Relaxed structures: amorphous Al59Zr26Hf10Y5 oxynitride with 26% N

A learned potential made each cell by melting and quenching, and DFT then relaxed it at 0 K.

A cell of the glass, with its volume free (Al23Hf4N15O43Y2Zr10), relaxed in r2SCAN+rVV10:
97
Lattice="10.5669 0 0 0 10.5669 0 0 0 10.5669" pbc="T T T"
Al 8.204 8.296 0.068
O 1.778 10.039 0.144
Al 6.378 1.063 0.213
O 2.135 1.978 0.33
Al 0.711 2.929 0.32
O 8.814 9.853 0.33
Al 3.83 2.369 0.512
O 3.722 6.598 0.582
O 4.547 9.02 0.683
O 9.855 1.954 0.85
Al 8.263 2.967 0.801
N 9.11 6.991 1.036
Zr 2.63 8.43 0.982
Al 5.386 7.295 1.055
Al 7.987 5.569 1.219
O 1.182 6.979 1.392
Al 2.199 0.549 1.548
N 6.623 2.532 1.525
O 0.799 4.238 1.524
N 3.92 3.834 1.56
O 6.418 10.516 1.635
O 3.915 1.064 1.759
N 6.262 5.756 1.763
Zr 2.623 5.284 1.931
Al 5.718 4.038 2.034
O 8.733 4.192 2.082
N 2.672 9.491 2.711
O 1.203 1.221 2.797
Al 6.777 1.256 2.809
Zr 10.181 7.673 2.798
O 5.341 7.873 2.77
Hf 4.795 9.809 2.778
Al 10.238 4.265 2.968
O 10.202 9.725 3.055
Al 10.073 1.013 3.202
O 8.332 1.035 3.511
Al 5.447 6.205 3.485
O 3.553 6.07 3.599
Y 3.86 2.498 3.7
O 8.385 7.744 3.72
O 5.429 4.199 3.825
O 10.105 5.791 3.808
N 5.452 0.931 3.994
O 10.162 2.834 3.979
O 1.941 3.988 4.068
Zr 1.494 10.138 4.595
O 0.7 8.074 4.701
Al 1.096 2.498 4.959
Y 8.713 9.531 4.953
N 2.559 1.32 5.119
Zr 8.323 6.129 5.093
N 6.242 6.404 5.118
N 10.372 0.702 5.21
O 5.092 9.143 5.231
N 7.914 3.968 5.261
Hf 2.899 5.217 5.448
Zr 8.604 2.087 5.537
Al 5.646 0.196 5.632
O 7.376 0.407 6.02
Zr 6.043 4.379 6.074
N 3.944 3.654 6.196
Al 5.386 7.682 6.171
N 8.974 7.684 6.393
Al 3.286 1.939 6.672
O 1.016 3.219 6.659
O 4.043 6.645 6.716
Hf 0.455 7.673 6.661
O 1.591 9.398 6.676
N 1.576 5.934 6.853
O 4.762 0.936 7.003
O 9.282 2.391 7.421
N 7.266 5.537 7.456
O 6.575 2.891 7.605
O 6.221 8.205 7.7
Al 7.789 7.269 7.79
Al 0.419 1.914 7.884
O 2.206 1.3 7.961
Al 0.906 4.537 7.978
Al 5.781 1.493 8.327
Zr 8.228 3.994 8.335
O 9.926 5.359 8.343
Zr 2.867 6.763 8.459
Hf 1.849 9.956 8.629
O 10.54 0.426 8.84
N 1.121 7.903 8.847
O 3.679 8.745 8.817
O 8.862 7.661 9.123
O 0.435 3.183 9.177
Al 5.454 8.946 9.262
O 6.161 10.554 9.266
O 1.786 5.348 9.452
O 5.007 2.044 9.849
O 7.895 1.775 9.929
Zr 10.49 6.572 9.936
Al 9.332 0.685 10.117
O 8.111 4.466 10.316
O 6.496 7.867 10.33

A cell of the glass, with its volume free (Al24Hf4N16O45Y2Zr11), relaxed in r2SCAN+rVV10:
102
Lattice="10.605 0 0 0 10.605 0 0 0 10.605" pbc="T T T"
Al 3.168 0.989 0.035
O 3.653 7.425 0.023
O 1.432 2.803 0.213
Y 10.13 7.093 0.178
Al 5.778 3.218 0.266
Al 2.812 3.905 0.251
Al 10.5 3.918 0.265
O 8.891 4.993 0.465
Zr 5.418 8.58 0.518
O 6.946 6.964 0.639
Al 0.594 10.249 0.588
N 4.097 2.554 0.796
O 7.301 2.566 1.016
O 0.3 8.715 1.411
N 2.117 0.386 1.505
O 10.198 0.968 1.535
Al 3.453 6.625 1.594
O 5.626 4.412 1.737
Al 1.094 2.084 1.812
N 2.843 4.916 1.857
O 10.463 3.588 2.023
O 4.857 9.968 2.016
Al 6.317 6.026 2.082
Zr 8.347 3.833 2.187
N 5.013 7.248 2.288
O 7.623 10.536 2.357
Al 4.019 3.561 2.491
O 2.268 7.302 2.657
O 10.547 6.531 2.914
Al 0.806 8.23 3.034
N 7.695 5.508 3.098
Al 1.596 5.617 3.104
N 2.315 2.465 3.184
Al 6.079 10.44 3.157
Zr 3.15 0.463 3.266
Zr 9.209 0.517 3.295
O 8.75 2.455 3.672
O 0.116 9.787 3.821
O 5.145 1.145 3.912
Al 9.051 6.321 3.929
Al 4.737 8.031 3.862
O 4.536 3.736 4.315
O 6.181 9.016 4.254
O 3.533 9.256 4.352
O 1.236 7.875 4.841
O 8.731 7.89 4.755
N 1.989 4.972 4.905
Hf 1.542 2.804 5.024
O 4.223 6.856 5.126
Al 5.394 2.365 5.193
N 9.518 5.117 5.207
O 8.543 10.407 5.236
O 2.253 0.854 5.285
Al 8.702 3.426 5.288
Al 3.923 5.093 5.371
Al 7.29 8.85 5.596
N 7.126 2.469 5.742
O 10.257 2.573 5.743
Hf 10.256 8.917 5.723
Al 0.564 5.565 5.959
Zr 2.817 8.289 6.005
Al 7.741 0.828 6.486
O 10.496 7.071 6.681
O 7.176 7.427 6.725
O 4.788 1.882 6.887
O 2.206 2.842 6.945
N 4.801 4.541 6.979
O 1.246 9.406 7
N 6.623 10.044 7.045
Hf 8.724 6.152 7.062
Zr 2.221 0.745 7.373
N 8.408 4.176 7.447
O 9.287 9.303 7.513
O 3.663 9.732 7.456
O 0.554 4.824 7.647
O 2.954 6.981 7.655
O 0.265 1.04 7.792
Zr 6.638 3.289 7.786
Hf 10.035 2.934 7.883
Al 3.614 3.263 7.917
O 8.329 1.583 7.971
Zr 5.274 0.278 8.403
Zr 7.515 8.609 8.537
Al 0 10.004 8.527
Zr 4.731 5.883 8.587
Al 1.587 5.756 8.833
O 3.404 1.653 8.898
N 8.589 6.864 9.018
O 5.563 7.821 8.997
N 3.13 4.644 9.193
Zr 2.759 8.659 9.163
O 1.101 7.474 9.303
O 6.128 1.963 9.359
N 6.182 4.669 9.531
N 1.596 10.259 9.536
O 9.669 2.786 9.821
O 6.774 9.918 9.953
O 9.656 9.946 10.042
Al 7.587 5.74 10.075
O 4.194 10.081 10.083
Y 8.233 1.075 10.31
O 0.787 5.315 10.387

A cell of the glass, with its volume free (Al23Hf4N15O43Y2Zr10), relaxed in r2SCAN+rVV10:
97
Lattice="10.5588 0 0 0 10.5588 0 0 0 10.5588" pbc="T T T"
N 2.973 6.885 0.015
O 10.177 0.43 0.105
O 1.852 9.168 0.055
Al 0.145 9.288 0.352
O 3.266 2.794 0.53
O 9.477 3.155 0.626
N 1.531 4.821 0.678
O 0.177 7.32 0.715
N 7.475 9.461 0.657
O 6.113 3.285 0.774
Zr 10.125 5.162 0.84
O 8.167 5.935 0.909
Hf 8.447 0.649 1.147
O 5.901 7.303 1.087
O 3.99 0.029 1.502
Hf 6.458 5.198 1.572
Hf 4.919 1.944 1.704
Zr 1.971 6.95 1.881
Al 6.713 8.505 2.126
Hf 2.06 3.536 2.239
O 10.366 9.646 2.158
O 6.605 1.126 2.508
Al 9.226 3.167 2.465
N 9.156 1.442 2.916
O 7.657 3.885 2.863
N 0.025 4.271 2.869
O 2.609 8.495 2.853
O 2.732 5.381 3.046
Al 3.908 9.594 2.989
Al 0.214 0.618 3.077
N 1.666 1.658 3.096
O 8.108 8.148 3.129
N 4.018 2.979 3.257
O 0.287 6.927 3.544
N 5.476 8.755 3.53
N 5.904 5.628 3.574
Zr 9.789 8.551 3.929
Al 7.655 1.421 3.981
O 4.105 0.208 4.319
Al 10.316 5.383 4.28
Zr 4.179 4.734 4.381
Al 5.541 7.19 4.506
Al 7.228 4.356 4.558
O 10.427 10.39 4.622
Zr 2.818 1.782 4.807
O 8.584 5.552 4.907
Al 5.626 10.006 4.944
O 7.111 0.268 5.144
O 8.037 2.729 5.194
O 4.111 6.625 5.549
O 5.805 3.955 5.702
O 3.076 3.721 5.803
O 6.732 7.422 5.794
O 0.979 2.28 5.901
O 0.458 5.288 5.858
Al 0.314 0.668 6.092
Al 8.359 6.841 6.091
O 9.371 8.297 6.056
O 1.954 10.536 6.087
O 5.076 9.301 6.542
O 4.183 1.435 6.688
Al 8.338 2.017 6.84
Zr 1.438 4.046 6.946
Al 5.288 2.789 6.967
N 9.552 0.635 7.346
Al 3.568 6.776 7.257
Al 6.15 8.072 7.332
Zr 3.369 10.179 7.318
Al 9.187 9.375 7.616
O 6.767 2.053 7.706
O 9.403 3.322 7.685
O 8.182 6.291 7.716
O 2.673 8.274 7.783
N 2.306 5.677 8.1
N 5.184 6.813 8.302
N 7.427 9.003 8.256
Al 8.764 4.791 8.368
N 4.691 3.538 8.595
O 1.848 2.96 8.822
Al 5.68 5.102 8.8
O 2.889 0.509 9.122
O 7.236 4.319 9.121
N 10.179 8.63 9.068
Zr 1.352 7.374 9.189
Y 10.37 2.031 9.298
Al 3.531 2.174 9.349
O 10.018 5.539 9.348
Al 6.41 2.688 9.557
Zr 6.5 10.246 9.581
Y 8.429 7.472 9.8
O 4.73 9.114 9.819
Zr 3.037 4.821 9.895
O 5.139 1.326 9.962
O 7.692 1.42 10.017
Al 4.759 7.28 10.224
O 5.06 5.399 10.477
Al 3.344 10.013 10.514

A cell of the glass, with its volume free (Al23Hf4N15O43Y2Zr10), relaxed in r2SCAN+rVV10:
97
Lattice="10.4567 0 0 0 10.4567 0 0 0 10.4567" pbc="T T T"
O 1.84 9.946 0.077
Al 0.562 2.356 0.186
Al 1.055 8.403 0.167
N 2.396 7.144 0.275
O 9.238 0.151 0.394
Hf 5.721 4.81 0.466
Al 8.144 1.62 0.705
N 9.37 3.084 0.69
Zr 8.551 6.9 1.071
Zr 3.196 0.649 1.165
N 5.269 1.07 1.214
Y 1.256 5.395 1.202
O 5.752 8.796 1.171
O 10.273 8.221 1.386
O 6.76 3.393 1.544
Zr 4.159 7.497 1.556
O 1.268 1.659 1.666
O 3.343 9.377 2.149
Al 6.255 10.214 2.055
N 7.775 0.846 2.427
N 4.971 5.744 2.385
O 8.137 8.418 2.521
Hf 9.535 9.901 2.46
O 7.736 5.703 2.632
O 2.283 4.159 2.71
Zr 8.703 3.765 2.761
O 3.509 1.763 2.879
Hf 5.431 2.469 2.953
O 10.251 5.194 2.982
Al 1.923 2.48 3.125
O 2.453 7.197 3.123
Al 2.246 8.926 3.455
O 0.773 9.825 3.511
O 5.842 9.28 3.603
Zr 3.341 5.481 3.92
O 9.316 2.307 4.073
O 7.029 3.568 4.05
Al 7.426 8.647 4.088
Zr 6.305 5.504 4.159
Al 7.864 1.195 4.448
N 4.527 3.822 4.526
N 5.877 1.287 4.607
Al 0.205 5.75 4.675
O 3.148 9.819 4.719
N 8.583 9.907 4.749
Al 4.911 10.186 4.788
N 1.657 2.122 4.902
O 4.688 6.598 5.164
O 7.127 7.316 5.161
O 10.298 7.419 5.188
N 1.885 5.149 5.347
O 9.52 4.696 5.54
Al 2.047 0.477 5.561
Al 2.764 3.37 5.663
Zr 5.814 2.924 6.063
Y 10.146 2.618 6.209
Al 5.673 7.609 6.209
Zr 9.622 8.957 6.211
O 5.268 9.346 6.302
O 7.929 1.892 6.351
O 6.784 4.777 6.357
O 0.637 10.326 6.518
O 3.985 3.098 6.918
Al 8.451 5.011 6.869
O 3.01 0.628 7.073
Al 1.845 5.223 7.151
O 1.505 3.491 7.288
O 5.669 1.335 7.605
O 8.743 6.631 7.649
Al 4.527 10.235 7.723
O 1.234 6.631 7.843
Al 7.413 1.028 7.852
O 5.928 7.297 7.887
O 8.441 10.057 7.864
O 9.109 3.906 8.087
O 3.256 5.124 8.258
O 3.288 8.913 8.271
Hf 1.659 10.274 8.516
Al 10.239 6.906 8.712
Zr 2.957 3.028 8.776
Al 7.314 6.704 8.785
Zr 3.408 6.995 8.956
N 0.132 8.725 8.966
O 0.876 1.581 9.064
O 5.547 10.002 9.193
Al 8.972 9.48 9.479
O 3.553 1.169 9.55
O 7.282 1.606 9.581
Al 5.439 1.438 9.811
O 4.867 3.318 9.831
Al 8.988 4.376 9.802
N 7.804 8.107 9.925
Al 5.992 8.498 9.933
N 7.424 5.343 10.017
N 5.026 6.816 10.216
O 1.757 3.686 10.324
N 10 5.934 10.262

A cell of the glass, with its volume free (Al24Hf4N16O45Y2Zr11), relaxed in r2SCAN+rVV10:
102
Lattice="10.6041 0 0 0 10.6041 0 0 0 10.6041" pbc="T T T"
N 0.798 1.899 0.328
Zr 7.004 8.223 0.336
Al 4.346 3.485 0.513
N 3.251 4.88 0.474
O 8.772 1.795 0.662
O 6.012 3.415 0.941
N 10.237 4.404 0.92
O 2.977 10.575 0.873
N 5.042 8.437 1.019
O 7.838 10.046 1.126
O 3.257 2.44 1.489
Zr 1.502 4.013 1.576
Zr 3.638 6.654 1.637
Y 6.768 1.384 1.775
Hf 9.768 6.264 1.888
Al 10.115 1.818 1.972
O 1.508 6.067 1.99
N 8.024 7.632 2.042
Hf 1.352 9.61 2.01
O 5.6 5.845 2.182
Al 6.572 4.338 2.318
O 10.212 0.104 2.458
O 10.59 8.205 2.578
O 4.974 0.215 2.682
Al 3.486 1.143 2.676
O 8.065 5.18 2.728
Al 4.685 9.07 2.791
N 2.908 8.299 2.88
Zr 8.808 9.311 3
O 8.791 2.434 3.111
O 0.725 2.822 3.091
Al 6.849 6.756 3.14
O 2.044 0.379 3.335
O 6.284 3.022 3.475
O 3.394 5.531 3.585
N 10.461 5.881 3.849
O 5.879 8.237 3.83
O 7.603 0.259 3.911
Zr 1.744 6.775 4.031
O 3.589 2.23 4.068
Zr 9.826 3.882 4.318
Al 7.511 2.111 4.401
O 6.415 5.996 4.708
Al 4.668 5.537 4.779
O 8.602 8.201 4.997
Zr 1.842 1.653 5.117
Al 9.82 6.95 5.218
Al 4.685 2.455 5.372
O 0.642 8.091 5.41
O 6.091 1.456 5.532
Al 6.934 10.542 5.549
N 8.47 2.874 5.727
Al 6.015 7.561 5.655
O 0.309 0.404 5.827
N 0.521 3.137 5.751
O 4.972 4.173 5.836
O 4.246 7.005 5.759
O 9.37 5.413 6.026
O 1.828 5.766 6.073
O 2.632 10.434 6.214
N 6.447 9.111 6.482
Al 1.212 9.395 6.527
O 8.394 0.21 6.567
Hf 9.788 1.725 6.831
N 3.384 2.343 6.766
Y 7.388 4.451 6.842
Al 2.997 6.714 7.002
O 6.65 6.554 7.16
Zr 0.282 4.676 7.291
Zr 8.554 8.921 7.318
Al 4.248 3.826 7.521
Al 3.261 0.705 7.595
O 2.158 8.148 7.659
O 9.555 7.219 7.966
O 0.067 9.569 8.016
O 5.844 3.221 8.117
N 3.999 5.578 8.233
Al 5.94 9.482 8.162
O 0.374 2.856 8.271
N 4.712 0.118 8.526
N 8.957 4.464 8.586
Al 5.654 6.473 8.586
O 1.207 5.748 8.83
O 5.122 8.1 8.923
O 2.133 0.535 9.002
O 9.425 1.034 8.986
Al 5.436 1.742 9.019
N 7.601 9.371 9.118
Al 8.739 6.144 9.226
Zr 0.646 7.87 9.271
Al 0.43 0.339 9.494
Al 2.775 5.811 9.617
O 3.939 2.445 9.739
O 7.028 6.414 9.791
Hf 9.795 3.093 9.989
Al 8.13 0.351 10.099
Zr 3.758 9.174 10.104
O 6.592 1.203 10.164
N 2.587 7.538 10.371
O 9.726 6.989 10.47
Al 2.563 1.503 10.55
O 0.531 9.528 10.591

A cell of the glass, with its volume free (Al23Hf4N15O43Y2Zr10), relaxed in r2SCAN+rVV10:
97
Lattice="10.5458 0 0 0 10.5458 0 0 0 10.5458" pbc="T T T"
O 6.853 4.61 0.028
N 4.329 2.665 0.444
O 2.414 10.485 0.445
O 0.77 8.024 0.541
Hf 2.367 6.666 0.584
Al 1.162 1.217 0.722
O 9.028 3.507 1.105
O 1.861 2.771 1.211
O 8.855 6.402 1.24
N 3.843 7.882 1.238
N 5.189 10.425 1.155
Hf 9.506 8.227 1.383
Hf 5.89 8.304 1.514
Al 3.516 9.641 1.456
O 1.43 5.453 1.777
Zr 7.386 5.185 1.939
N 10.527 0.729 1.989
O 7.817 9.196 2.114
Zr 3.956 3.182 2.415
Zr 9.367 2.307 2.639
O 5.741 4.038 2.585
Al 5.875 0.502 2.76
O 6.462 6.769 2.838
O 2.88 9.767 3.121
O 7.548 1.119 3.157
Al 1.16 4.863 3.344
O 10.016 8.736 3.408
O 8.21 4.215 3.535
O 5.615 9.473 3.605
Al 8.416 9.927 3.645
Zr 0.959 10.344 3.599
N 4.88 1.819 3.682
O 0.213 3.362 3.873
O 2.821 4.418 3.877
O 2.027 1.451 4.29
O 0.077 5.909 4.265
O 9.653 0.555 4.445
Al 4.066 9.325 4.377
Zr 6.559 3.172 4.481
Al 3.685 1.501 5.044
Y 6.207 7.029 5.011
Al 9.494 4.572 5.072
O 4.03 7.745 5.05
O 7.934 8.96 5.084
N 5.53 4.768 5.282
Zr 9.874 7.541 5.344
O 1.312 9.18 5.401
Al 1.403 2.701 5.513
O 8.608 2.977 5.517
Al 3.681 4.616 5.468
N 8.455 6.091 5.765
O 3.999 10.463 5.768
Al 9.496 1.544 5.884
N 3.214 2.889 6.132
O 0.465 4.113 6.288
O 6.155 2.522 6.418
N 0.606 1.403 6.668
Zr 2.713 7.756 6.699
N 3.161 5.76 6.803
Al 7.897 9.568 6.82
Al 0.606 10.078 6.786
O 0.639 6.89 6.879
O 9.73 9.011 6.981
O 8.628 0.657 7.06
Al 5.897 4.292 7.099
O 6.422 10.491 7.373
Al 7.728 6.13 7.452
Al 4.727 10.177 7.459
O 5.924 6.043 7.597
O 7.407 8.051 7.579
Hf 1.484 5.116 7.781
Al 3.555 2.56 7.928
O 7.578 4.225 7.903
N 4.199 8.499 7.893
Zr 7.381 1.956 7.975
O 1.576 9.409 8.095
Al 0.492 2.215 8.366
O 4.954 3.589 8.435
N 3.903 0.829 8.657
N 2.017 3.266 8.729
O 9.399 2.73 8.774
Y 0.089 7.749 8.919
O 8.577 6.417 8.967
O 2.25 6.92 9.013
Zr 4.633 6.9 9.024
Al 2.338 10.54 9.207
Al 7.643 7.927 9.331
O 0.186 5.313 9.396
O 0.829 0.965 9.542
O 6.626 1.601 9.702
Zr 8.919 4.457 9.743
O 8.959 8.811 10.059
Al 5.234 4.043 10.171
N 6.175 7.584 10.236
Al 5.042 1.098 10.284
Al 2.693 3.614 10.415
N 3.764 5.199 10.417
